Relaxed structures from a DFT study of the Si vacancy on Sc/Si-terminated CrB-type ScSi(001)

They can include metastable forms and reference structures, such as a clean host or a free molecule. Learned potentials proposed many of the starting structures, and made any amorphous part.

A slab (Sc30Si29), relaxed in r2SCAN with the first 20 atoms held:
59
Lattice="9.979 4.9457 0 0 9.8915 0 0 0 24" pbc="T T F"
Sc 0 1.375 6.5
Si 0 4.147 6.5
Si 3.992 4.147 6.5
Si 7.983 4.147 6.5
Sc 1.996 6.32 6.5
Sc 5.987 6.32 6.5
Si 1.996 9.093 6.5
Si 5.987 9.093 6.5
Sc 3.992 11.266 6.5
Sc 7.983 11.266 6.5
Sc 1.996 3.571 8.332
Sc 5.987 3.571 8.332
Si 0 5.744 8.332
Si 3.992 5.744 8.332
Si 7.983 5.744 8.332
Sc 0 8.517 8.332
Sc 3.992 8.517 8.332
Sc 7.983 8.517 8.332
Si 1.996 10.69 8.332
Si 5.987 10.69 8.332
Sc 0.007 1.376 10.235
Si 0.005 4.162 10.212
Si 3.987 4.162 10.212
Si 7.988 4.151 10.206
Sc 1.996 6.324 10.218
Sc 5.982 6.327 10.208
Si 1.996 9.089 10.214
Si 5.982 9.097 10.206
Sc 3.984 11.268 10.235
Sc 7.988 11.273 10.208
Sc 5.976 3.565 12.036
Si 3.996 5.746 12.044
Si 7.971 5.743 12.016
Sc 7.995 8.51 12.036
Si 5.999 10.689 12.016
Si 9.974 10.692 12.044
Sc 1.996 3.568 12.062
Sc 0.021 8.511 12.068
Sc 3.97 8.511 12.068
Si 1.996 10.688 12.08
Si 0.003 4.15 13.91
Si 3.989 4.15 13.91
Si 7.962 4.16 13.881
Sc 1.996 6.321 13.911
Sc 6.013 6.295 13.911
Sc 9.926 6.295 13.862
Si 6.009 9.105 13.88
Sc 4.045 11.241 13.862
Sc 7.957 11.241 13.911
Si 1.996 9.213 14.066
Sc 4.099 8.405 15.576
Sc 9.872 13.35 15.576
Sc 6.005 3.567 15.668
Sc 1.996 3.799 15.71
Sc 7.965 8.513 15.668
Si 4.037 5.573 15.816
Si 8.06 5.551 15.824
Si 5.911 10.497 15.824
Si 9.934 10.519 15.816

A slab (Sc30Si29), relaxed in r2SCAN with the first 20 atoms held:
59
Lattice="9.979 4.9457 0 0 9.8915 0 0 0 24" pbc="T T F"
Sc 0 1.375 6.5
Si 0 4.147 6.5
Si 3.992 4.147 6.5
Si 7.983 4.147 6.5
Sc 1.996 6.32 6.5
Sc 5.987 6.32 6.5
Si 1.996 9.093 6.5
Si 5.987 9.093 6.5
Sc 3.992 11.266 6.5
Sc 7.983 11.266 6.5
Sc 1.996 3.571 8.332
Sc 5.987 3.571 8.332
Si 0 5.744 8.332
Si 3.992 5.744 8.332
Si 7.983 5.744 8.332
Sc 0 8.517 8.332
Sc 3.992 8.517 8.332
Sc 7.983 8.517 8.332
Si 1.996 10.69 8.332
Si 5.987 10.69 8.332
Si 0.004 4.151 10.21
Si 3.992 4.168 10.211
Si 7.979 4.151 10.21
Sc 1.989 6.331 10.192
Sc 5.994 6.331 10.192
Sc 9.975 6.319 10.226
Si 1.998 9.089 10.204
Si 5.986 9.088 10.204
Sc 3.992 11.277 10.234
Sc 7.988 11.265 10.226
Sc 2.012 3.582 12.046
Sc 5.971 3.582 12.046
Si 0.016 5.727 12.036
Si 7.967 5.727 12.036
Si 3.992 5.783 12.025
Sc 0.001 8.501 12.064
Sc 3.992 8.545 12.055
Sc 7.982 8.501 12.064
Si 1.974 10.697 12.054
Si 6.009 10.697 12.054
Sc 3.992 11.335 13.822
Si 0.07 4.133 13.929
Si 7.913 4.133 13.929
Si 3.992 4.292 13.878
Sc 9.944 6.282 13.867
Sc 1.975 6.355 13.907
Sc 6.009 6.355 13.907
Sc 8.018 11.228 13.866
Si 1.957 9.164 13.97
Si 6.027 9.164 13.97
Sc 8.076 8.387 15.578
Sc 9.886 13.332 15.578
Sc 3.991 8.842 15.696
Si 8.075 5.547 15.842
Si 3.992 5.81 15.762
Si 9.887 10.493 15.842
Sc 2.155 3.757 15.859
Sc 5.828 3.756 15.858
Si 3.991 11.599 16.415

A slab (Sc30Si29), relaxed in r2SCAN with the first 20 atoms held:
59
Lattice="9.979 4.9457 0 0 9.8915 0 0 0 24" pbc="T T F"
Sc 0 1.375 6.5
Si 0 4.147 6.5
Si 3.992 4.147 6.5
Si 7.983 4.147 6.5
Sc 1.996 6.32 6.5
Sc 5.987 6.32 6.5
Si 1.996 9.093 6.5
Si 5.987 9.093 6.5
Sc 3.992 11.266 6.5
Sc 7.983 11.266 6.5
Sc 1.996 3.571 8.332
Sc 5.987 3.571 8.332
Si 0 5.744 8.332
Si 3.992 5.744 8.332
Si 7.983 5.744 8.332
Sc 0 8.517 8.332
Sc 3.992 8.517 8.332
Sc 7.983 8.517 8.332
Si 1.996 10.69 8.332
Si 5.987 10.69 8.332
Sc 0.007 1.387 10.217
Si 3.992 4.147 10.209
Si 0.01 4.162 10.212
Si 7.985 4.15 10.201
Sc 1.996 6.323 10.23
Sc 5.987 6.326 10.221
Si 1.995 9.095 10.21
Si 5.982 9.1 10.212
Sc 3.99 11.268 10.221
Sc 7.976 11.27 10.213
Si 7.995 5.743 12.007
Sc 0.017 8.521 12.05
Si 5.983 10.676 12.033
Si 9.944 10.69 12.027
Sc 2.021 3.592 12.099
Sc 5.971 3.561 12.055
Si 4.016 5.75 12.057
Sc 3.965 8.511 12.066
Sc 7.987 8.514 12.064
Si 1.991 10.711 12.063
Sc 6.064 6.288 13.849
Sc 1.946 6.365 13.785
Si 0.028 4.167 13.948
Si 8.002 4.154 13.878
Sc 9.922 6.322 13.876
Si 5.951 9.066 13.911
Sc 7.939 11.242 13.907
Sc 4.029 11.26 13.877
Si 4.037 4.231 14.001
Si 1.976 9.25 13.961
Sc 6.096 3.436 15.584
Sc 3.908 8.394 15.604
Sc 9.963 13.4 15.639
Sc 2.052 3.984 15.739
Sc 7.949 8.508 15.676
Si 7.972 5.561 15.821
Si 5.848 10.445 15.847
Si 9.843 10.611 15.858
Si 1.919 6.607 16.542
